Relaxed surfaces of Cs2Ba3W3Re2O20 (I41/a)

Miller indices refer to the conventional cell with roughly a = 5.7 Å, c = 67.6 Å. A slab's termination, or an adsorbate's site, needn't be the most stable one. Unless it was free, the lattice is the bulk crystal's, which may come from another functional.

A (001) slab (6 Ba, 4 Cs, 40 O, 4 Re and 6 W atoms), relaxed in r2SCAN:
60
Lattice="5.7363 0 0 0 5.7363 0 0 0 47.884" pbc="T T F"
O 1.305 3.855 8.247
O 4.432 4.75 8.247
Cs 2.868 1.434 9.003
Re 0 4.302 9.272
O 5.229 2.934 10.217
O 0.507 5.671 10.217
O 2.132 3.056 11.498
O 3.604 5.548 11.498
Ba 0 1.434 12.495
W 2.868 4.302 12.522
O 4.183 3.538 13.481
O 1.553 5.066 13.481
O 4.152 0.693 14.6
O 1.584 2.175 14.6
W 2.868 1.434 15.596
Ba 0 4.302 15.588
O 2.124 0.148 16.59
O 3.612 2.72 16.59
O 4.964 0.118 17.689
O 0.773 2.75 17.689
W 0 1.434 18.641
Ba 2.868 4.302 18.696
O 1.241 0.695 19.668
O 4.495 2.173 19.668
O 1.363 3.827 21.009
O 4.373 4.777 21.009
Re 0 4.302 21.969
Cs 2.868 1.434 22.167
O 5.308 2.984 22.992
O 0.429 5.621 22.992
O 2.439 2.984 24.892
O 3.297 5.621 24.892
Cs 0 1.434 25.717
Re 2.868 4.302 25.915
O 4.231 3.827 26.874
O 1.505 4.777 26.874
O 4.109 0.695 28.216
O 1.627 2.173 28.216
W 2.868 1.434 29.243
Ba 0 4.302 29.187
O 2.096 0.118 30.195
O 3.641 2.75 30.195
O 4.992 0.148 31.294
O 0.744 2.72 31.294
W 0 1.434 32.287
Ba 2.868 4.302 32.296
O 1.284 0.693 33.284
O 4.452 2.175 33.284
O 1.315 3.538 34.403
O 4.422 5.066 34.403
Ba 2.868 1.434 35.388
W 0 4.302 35.362
O 5 3.056 36.386
O 0.736 5.548 36.386
O 2.361 2.934 37.667
O 3.375 5.671 37.667
Re 2.868 4.302 38.612
Cs 0 1.434 38.881
O 4.173 3.855 39.637
O 1.563 4.75 39.637

A (118) slab (18 Ba, 12 Cs, 120 O, 12 Re and 18 W atoms), relaxed in r2SCAN with the first 81 atoms held:
180
Lattice="8.1123 0 0 4.0561 37.1378 0 0 0 29.6773" pbc="T T F"
O 3.77 8.086 12.488
W 7.098 32.689 12.465
Ba 11.154 32.689 12.465
O 8.744 12.965 12.565
O 6.47 26.611 12.577
O 7.726 37.089 12.742
O 3.427 11.586 12.876
Ba 5.07 29.01 12.933
O 9.511 34.819 12.887
O 8.575 16.178 13.037
O 6.743 18.401 12.988
W 9.126 29.057 12.956
O 10.603 30.082 13.026
O 3.671 3.44 13.161
Cs 3.042 25 13.24
O 10.362 21.938 13.308
Re 7.098 25.18 13.328
Re 9.126 20.743 13.427
O 5.863 23.985 13.447
Cs 5.07 20.924 13.515
O 8.497 5.345 13.594
O 5.622 15.841 13.729
O 7.65 29.746 13.718
Ba 3.042 16.913 13.822
W 7.098 16.866 13.799
O 9.482 27.523 13.767
O 6.713 11.104 13.868
O 4.685 34.338 13.879
O 8.498 8.835 14.013
O 9.754 19.312 14.178
O 7.48 32.959 14.19
O 0.286 0.699 14.268
Ba 5.07 13.234 14.29
W 9.126 13.234 14.29
O 2.448 14.297 14.381
O 7.891 21.388 14.44
O 6.469 2.748 14.587
O 5.698 8.524 14.652
Ba 3.042 9.555 14.758
W 7.098 9.603 14.781
O 7.726 25.475 14.917
O 4.715 26.974 14.897
O 2.314 6.863 15.006
Cs 5.07 5.545 15.064
O 1.396 11.712 15.144
O 7.693 13.963 15.068
Re 1.014 5.725 15.152
Re 7.098 1.288 15.252
Cs 3.042 1.469 15.339
O 4.476 30.188 15.335
O 10.773 32.439 15.26
O 5.798 0.151 15.397
O 7.453 17.177 15.507
O 4.442 18.676 15.487
W 5.07 34.549 15.623
Ba 9.126 34.596 15.646
O 1.643 4.266 15.816
O 6.47 35.627 15.752
O 4.277 22.763 15.964
O 9.721 29.854 16.022
O 7.826 6.314 16.136
Ba 7.098 30.917 16.114
W 11.154 30.917 16.114
O 4.688 11.193 16.214
O 10.526 24.839 16.226
O 11.782 35.317 16.391
O 7.483 9.814 16.525
O 5.455 33.047 16.536
O 2.687 16.629 16.636
Ba 9.126 27.238 16.582
W 5.07 27.285 16.605
O 4.519 14.406 16.685
O 6.547 28.31 16.675
O 7.727 1.668 16.81
Cs 7.098 23.227 16.889
O 6.305 20.166 16.957
Re 3.042 23.408 16.976
Re 5.07 18.971 17.076
O 9.919 22.213 17.095
O 4.441 3.573 17.243
Cs 9.126 19.152 17.164
O 4.375 22.77 8.238
O 4.586 26.427 8.404
O 10.365 27.979 8.45
O 4.938 14.595 9.072
Cs 7.502 26.881 9.403
Re 3.329 27.042 9.402
O 4.535 18.07 9.524
O 2.651 20.232 9.557
Re 5.357 22.679 9.635
O 6.571 23.916 9.577
O 6.168 21.135 9.747
O 4.267 7.334 9.847
Cs 9.535 22.797 9.823
O 9.657 17.605 10.023
O 10.548 25.721 10.091
W 3.019 18.663 10.242
Ba 7.03 18.591 10.3
O 8.876 35.973 10.318
O 4.414 10.622 10.401
O 2.66 12.938 10.361
O 4.167 2.684 10.505
W 5.202 14.989 10.725
Ba 9.327 15.056 10.736
O 4.073 27.992 10.666
O 6.666 16.058 10.765
O 2.225 4.635 11.045
O 1.53 10.359 10.978
O 4.35 22.919 11.022
W 2.995 11.382 11.139
Cs 1.074 7.415 11.244
Ba 7.009 11.216 11.244
O 6.379 8.592 11.286
O 8.747 28.654 11.296
Re 4.991 7.536 11.38
O 3.693 15.697 11.448
Re 2.945 3.174 11.608
Cs 6.955 3.193 11.579
O 5.686 13.471 11.575
O 1.68 1.975 11.705
O 8.563 32.058 11.705
O 6.606 34.207 11.687
O 8.475 20.459 11.843
O 5.561 5.989 11.902
O 3.332 18.895 11.984
W 9.183 36.34 11.98
O 6.616 0.209 12.059
Ba 5.306 36.417 12.168
O 8.339 24.53 12.322
O 5.659 31.59 12.314
O 2.356 9.314 17.335
Ba 6.999 15.136 17.36
O 5.445 25.76 17.432
O 3.579 27.959 17.356
O 9.61 14.143 17.508
W 3.05 15.116 17.489
O 8.79 32.601 17.463
O 5.749 17.555 17.815
O 3.441 31.18 17.835
O 4.212 7.063 17.857
W 5.13 11.511 17.924
Ba 9.238 11.59 17.87
O 6.587 12.588 18.041
O 8.378 35.98 17.976
O 3.82 19.603 18.067
Ba 6.746 7.763 18.206
W 2.733 7.923 18.436
O 8.827 25.239 18.376
O 2.581 0.993 18.521
O 1.282 6.866 18.475
O 3.729 23.724 18.536
O 6.369 5.082 18.715
O 5.54 9.992 18.733
O 3.68 12.183 18.674
Cs 1.114 3.84 18.83
Re 5.143 3.843 18.805
O 6.471 30.686 18.818
O 8.423 28.435 18.964
O 3.484 15.549 19.102
Re 7.161 36.576 19.066
W 9.16 32.789 19.218
Ba 5.13 32.935 19.158
O 5.741 35.562 19.159
Cs 11.074 36.75 19.168
O 5.918 2.404 19.352
O 10.626 33.797 19.432
O 5.443 28.11 19.644
Ba 10.898 29.104 19.65
W 6.924 29.164 19.674
O 3.905 4.275 19.914
O 7.727 33.547 19.933
O 2.953 8.553 20.031
O 9.46 31.224 19.99
W 9.086 25.464 20.13
Ba 4.991 25.621 20.083
O 10.529 26.58 20.381
O 7.876 36.784 20.601
O 9.529 23.924 20.786
O 7.498 25.936 20.82
O 7.197 29.559 21.325

A (118) slab (30 Ba, 20 Cs, 200 O, 20 Re and 30 W atoms), relaxed in r2SCAN with the first 81 atoms held:
300
Lattice="8.1123 0 0 4.0561 37.1378 0 0 0 36.9745" pbc="T T F"
O 7.826 6.314 16.136
Ba 7.098 30.917 16.114
W 11.154 30.917 16.114
O 4.688 11.193 16.214
O 10.526 24.839 16.226
O 11.782 35.317 16.391
O 7.483 9.814 16.525
O 5.455 33.047 16.536
O 2.687 16.629 16.636
Ba 9.126 27.238 16.582
W 5.07 27.285 16.605
O 4.519 14.406 16.685
O 6.547 28.31 16.675
O 7.727 1.668 16.81
Cs 7.098 23.227 16.889
O 6.305 20.166 16.957
Re 3.042 23.408 16.976
Re 5.07 18.971 17.076
O 9.919 22.213 17.095
O 4.441 3.573 17.243
Cs 9.126 19.152 17.164
O 1.565 14.069 17.378
W 3.042 15.094 17.447
O 5.425 25.751 17.416
O 3.593 27.974 17.367
O 2.657 9.332 17.517
Ba 7.098 15.141 17.47
O 8.741 32.565 17.528
O 4.442 7.062 17.661
O 5.698 17.54 17.826
O 3.424 31.187 17.839
W 5.07 11.462 17.938
Ba 9.126 11.462 17.938
O 8.398 36.065 17.916
O 6.504 12.525 18.03
O 3.835 19.616 18.089
O 2.413 0.976 18.236
O 1.642 6.752 18.3
W 3.042 7.83 18.429
Ba 7.098 7.783 18.406
O 8.771 25.202 18.546
O 3.67 23.703 18.565
Cs 1.014 3.773 18.713
O 6.37 5.091 18.655
O 3.637 12.191 18.717
Re 5.07 3.953 18.801
O 5.452 9.94 18.793
O 6.716 30.667 18.908
Re 7.098 36.654 18.9
O 8.532 28.416 18.984
O 5.798 35.516 19.046
Cs 11.154 36.835 18.988
O 8.498 16.904 19.136
O 3.397 15.405 19.155
Ba 5.07 32.824 19.295
W 9.126 32.777 19.272
O 10.526 33.855 19.401
O 5.699 2.494 19.465
O 8.333 20.991 19.612
O 5.665 28.082 19.671
O 3.77 4.542 19.785
W 7.098 29.145 19.763
Ba 11.154 29.145 19.763
O 8.744 9.421 19.862
O 6.47 23.067 19.875
O 7.726 33.545 20.04
O 3.427 8.042 20.173
Ba 5.07 25.466 20.231
O 9.511 31.275 20.184
O 8.575 12.634 20.334
O 6.743 14.857 20.285
W 9.126 25.513 20.253
O 10.603 26.538 20.323
Cs 3.042 21.455 20.537
O 7.727 37.034 20.458
O 2.249 18.394 20.606
Re 7.098 21.636 20.625
Re 9.126 17.199 20.724
O 5.863 20.441 20.744
Cs 5.07 17.38 20.812
O 0.385 1.801 20.891
O 4.37 22.684 8.139
O 4.544 26.571 8.426
O 10.33 28.126 8.558
O 4.916 14.598 9.127
Cs 7.463 26.87 9.349
O 6.622 23.861 9.354
Re 3.263 27.097 9.447
Re 5.385 22.658 9.517
O 4.538 18.037 9.581
O 2.659 20.2 9.582
O 4.158 7.461 9.731
O 6.159 21.106 9.709
Cs 9.554 22.773 9.759
O 9.653 17.576 10.024
O 10.463 25.719 9.984
O 4.054 2.804 10.222
Ba 7.035 18.55 10.303
W 3.01 18.63 10.274
O 9.38 35.644 10.415
O 4.396 10.584 10.504
O 2.675 12.92 10.457
O 1.893 4.539 10.734
W 5.196 14.975 10.782
Ba 9.338 15.039 10.804
O 6.683 16.016 10.82
O 3.974 27.913 10.817
O 4.419 23.007 10.912
O 1.499 10.348 10.99
O 6.399 8.577 11.126
Cs 1.065 7.405 11.188
Re 4.953 7.603 11.236
W 2.966 11.35 11.219
Re 2.789 3.186 11.319
Ba 7 11.203 11.263
Cs 6.864 3.152 11.417
O 8.777 28.443 11.392
O 1.665 1.861 11.468
O 3.7 15.705 11.508
O 5.641 13.439 11.617
O 5.459 6.017 11.703
O 6.638 34.155 11.714
O 8.404 20.472 11.818
O 8.459 31.942 11.808
O 3.281 18.87 12.022
W 9.48 36.245 12.035
O 6.874 0.165 12.116
O 8.309 24.451 12.28
Ba 5.46 36.38 12.259
O 3.806 8.169 12.415
O 6.384 26.498 12.442
O 5.569 31.552 12.388
W 7.01 32.634 12.54
Ba 11.025 32.574 12.525
O 7.98 37.122 12.52
O 8.68 12.944 12.596
O 3.48 3.566 12.861
O 3.327 11.52 12.979
O 6.718 18.363 12.974
Ba 5.098 28.969 13.049
W 9.165 28.977 13.011
O 10.621 30.055 12.98
O 8.635 16.189 13.091
Cs 3.078 25.061 13.081
O 9.761 34.822 13.117
O 10.363 21.933 13.21
Re 7.072 25.133 13.27
Re 9.085 20.787 13.385
Cs 5.073 20.963 13.352
O 8.324 5.453 13.506
O 5.858 23.939 13.516
O 5.666 15.794 13.739
W 7.118 16.844 13.807
O 7.661 29.634 13.767
O 6.642 11.031 13.862
Ba 3.076 16.92 13.887
O 9.65 27.529 13.914
O 4.628 34.28 13.879
O 8.447 8.779 13.998
O 9.647 19.356 14.184
Ba 5.038 13.203 14.311
W 9.105 13.201 14.313
O 7.403 32.932 14.272
O 0.508 0.702 14.357
O 2.431 14.259 14.383
O 7.881 21.506 14.385
O 6.636 2.737 14.472
O 5.673 8.468 14.735
Ba 3.025 9.506 14.774
W 7.068 9.552 14.8
O 7.719 25.55 14.822
Cs 5.066 5.534 14.865
O 2.285 6.789 14.92
O 4.725 26.969 14.894
Re 0.929 5.715 15.053
O 7.684 13.944 15.098
Re 7.228 1.29 15.206
Cs 3.236 1.561 15.243
O 1.347 11.671 15.167
O 10.765 32.427 15.236
O 5.924 0.152 15.269
O 4.475 30.175 15.349
O 7.434 17.184 15.513
O 4.445 18.696 15.482
O 1.503 4.198 15.639
W 5.054 34.533 15.604
O 6.446 35.64 15.632
Ba 9.117 34.586 15.68
O 4.275 22.753 15.967
O 9.724 29.86 16.029
O 5.638 12.308 21.042
O 7.65 26.198 21.018
O 6.663 7.552 21.11
W 7.112 13.333 21.106
Ba 3.076 13.417 21.127
O 9.481 23.973 21.056
O 4.634 30.853 21.162
O 8.434 5.306 21.309
Ba 5.039 9.709 21.548
O 9.75 15.781 21.508
O 7.474 29.439 21.483
W 9.116 9.734 21.576
O 4.356 34.307 21.638
O 2.433 10.793 21.658
O 7.891 17.87 21.719
Ba 3.011 6.038 22.015
O 5.672 4.976 22.101
W 7.055 6.096 22.09
O 10.669 36.429 22.074
O 7.722 21.912 22.219
O 4.73 23.436 22.187
O 7.666 10.455 22.337
O 2.153 3.346 22.435
Cs 4.841 1.921 22.457
Re 0.863 2.19 22.498
O 1.401 8.232 22.459
O 10.792 28.947 22.525
O 4.463 26.676 22.602
Re 11.232 34.919 22.689
O 7.489 13.645 22.812
O 9.875 33.844 22.806
O 4.643 15.036 22.888
W 5.071 31.084 22.888
Ba 9.127 31.13 22.923
Cs 7.102 35.095 22.853
O 6.475 32.156 22.957
O 1.471 0.753 23.24
O 7.569 2.763 23.333
O 4.23 19.001 23.334
O 9.716 26.359 23.322
O 4.759 7.683 23.396
W 3.04 27.421 23.382
Ba 7.112 27.427 23.382
O 2.564 21.225 23.521
O 3.705 31.846 23.721
O 7.506 6.381 23.804
O 2.546 13.113 23.757
Ba 9.075 23.685 23.811
O 5.493 29.591 23.805
O 4.491 10.95 23.901
W 5.03 23.792 23.893
O 6.47 24.857 23.963
O 11.92 35.196 24.247
O 6.455 16.675 24.298
Cs 7.06 19.682 24.286
Re 3.079 19.791 24.348
Re 5.262 15.436 24.461
O 2.374 5.816 24.575
Ba 6.991 11.623 24.614
O 9.866 18.709 24.568
O 3.503 24.426 24.61
O 1.477 10.625 24.744
W 2.99 11.645 24.659
Cs 9.26 15.578 24.65
O 5.459 22.291 24.74
O 8.798 29.123 24.714
O 8.682 37.058 24.848
W 5.127 7.991 25.132
O 3.453 27.687 25.099
O 4.151 3.508 25.164
Ba 1.111 8.075 25.158
O 6.57 9.07 25.306
O 5.978 14.077 25.27
O 8.325 32.466 25.284
Ba 6.671 4.254 25.411
O 3.983 16.059 25.42
O 1.2 3.33 25.556
W 2.651 4.386 25.649
O 8.888 21.729 25.625
O 3.668 8.682 25.843
O 3.85 20.146 25.861
O 5.483 6.471 25.964
O 6.685 34.622 26.007
O 6.475 27.2 26.075
O 6.416 1.647 26.244
O 8.39 24.911 26.185
Cs 1.215 0.351 26.298
O 3.402 12.173 26.251
Re 5.3 0.317 26.393
Ba 5.12 29.444 26.41
W 9.15 29.295 26.475
Re 7.18 33.031 26.466
Cs 11.058 33.236 26.545
O 5.727 32.067 26.569
O 10.622 30.288 26.709
O 5.407 24.624 26.884
Ba 10.857 25.599 26.887
W 6.903 25.658 26.905
O 10.254 36.11 26.997
O 9.43 27.721 27.235
O 7.72 30.065 27.184
O 2.75 4.972 27.274
W 9.101 21.951 27.387
Ba 4.978 22.133 27.376
O 4.023 0.699 27.476
O 10.517 23.087 27.671
O 9.563 20.415 28.039
O 7.975 33.162 27.973
O 7.496 22.396 28.056
O 7.2 26.024 28.559

A (105) slab (12 Ba, 8 Cs, 80 O, 8 Re and 12 W atoms), relaxed in r2SCAN with the first 54 atoms held:
120
Lattice="5.7363 0 0 -2.8681 36.3543 0 0 0 25.7905" pbc="T T F"
Re 1.434 10.14 10.799
O 0.116 11.25 10.808
W 1.434 24.696 10.805
W 4.302 3.149 10.919
O 3.563 7.538 11.032
W 4.302 17.955 11.032
Re -1.434 32.511 11.038
O 2.939 33.581 10.98
O 1.005 29.303 11.096
O 3.558 22.3 11.173
O 0.662 0.699 11.3
O 0.959 15.244 11.352
O 2.752 10.911 11.596
O 0.662 23.302 11.639
O 3.558 1.727 11.705
O 0.959 8.721 11.673
O 3.563 16.523 11.768
O -1.863 31.051 11.846
O 2.675 25.348 11.889
O -0.071 33.206 11.854
O -0.15 3.771 11.995
Ba 1.434 6.002 12.143
O -0.118 18.526 12.117
Ba 1.434 20.76 12.236
Cs -1.434 27.937 12.196
Cs 4.302 13.584 12.277
Ba 1.434 35.519 12.329
Cs 4.302 9.194 13.514
Ba -1.434 23.613 13.461
Ba 1.434 2.017 13.554
Ba 1.434 16.776 13.647
Cs 1.434 31.195 13.595
O 2.986 4.252 13.673
O 3.018 19.007 13.796
O 0.071 25.926 13.937
O 1.863 28.081 13.944
O 3.061 33.784 13.902
O 5.041 6.255 14.023
O 1.909 14.057 14.117
O -0.69 21.05 14.085
O 0.116 11.866 14.194
O -0.662 35.83 14.152
O 1.909 7.534 14.439
O 2.206 22.078 14.491
O 5.046 0.477 14.617
O -1.005 29.829 14.695
W 4.302 4.822 14.758
O -0.695 15.239 14.758
O 2.798 25.551 14.81
Re 1.434 26.621 14.752
W -1.434 19.629 14.872
O 2.752 11.528 14.982
Re 1.434 12.637 14.992
W -1.434 34.436 14.986
Cs 4.341 11.369 8.296
Cs 1.452 33.768 8.278
O 3.256 6.232 8.383
O 3.143 21.077 8.523
Ba 1.502 4.273 8.551
Ba -1.431 25.774 8.649
O 1.769 30.402 8.629
O -2.392 35.885 8.629
O 4.887 8.584 8.72
Ba 1.466 18.979 8.68
O -0.038 28.247 8.655
O -0.797 23.319 8.802
O 0.037 14.272 8.875
O 1.951 16.369 8.877
O 2.165 1.838 8.985
O 1.882 9.851 9.16
O 2.157 24.448 9.195
O 5.039 2.866 9.342
O 2.678 27.831 9.344
Re 1.344 28.952 9.435
O -0.983 32.132 9.422
W 4.351 7.103 9.49
O -0.711 17.599 9.453
O 2.637 13.741 9.648
W -1.43 21.863 9.603
Re 1.394 14.932 9.695
W 1.54 0.357 9.753
O 0.063 6.053 9.825
O -0.062 20.72 9.857
O 0.007 35.565 10.086
O 0.163 25.937 10.606
O 2.999 4.364 10.701
O 2.975 19.145 10.74
O -0.107 3.633 15.051
O -0.131 18.414 15.09
O -0.163 33.195 15.185
O -0.007 23.567 15.704
O 2.931 2.058 15.933
O 2.805 16.725 15.965
W 1.328 22.42 16.037
Re 1.474 7.845 16.095
O 0.231 9.036 16.142
W 4.298 0.915 16.188
O 3.579 5.179 16.338
W 4.253 15.675 16.3
O 3.565 19.911 16.448
O 0.983 27 16.368
Re -1.344 30.18 16.355
O 3.059 31.301 16.447
O 0.987 12.926 16.63
O -2.157 34.684 16.596
O 0.703 20.94 16.806
O 0.917 6.408 16.913
O 2.831 8.505 16.916
O 0.797 35.813 16.989
Ba 1.402 3.799 17.111
O 3.717 14.194 17.071
O 0.038 30.885 17.135
Ba 1.431 33.358 17.142
Ba 1.367 18.505 17.24
O 2.392 23.247 17.162
O -1.769 28.73 17.162
O 5.461 1.7 17.268
O -0.388 16.546 17.407
Cs 4.264 11.408 17.495
Cs -1.452 25.364 17.512
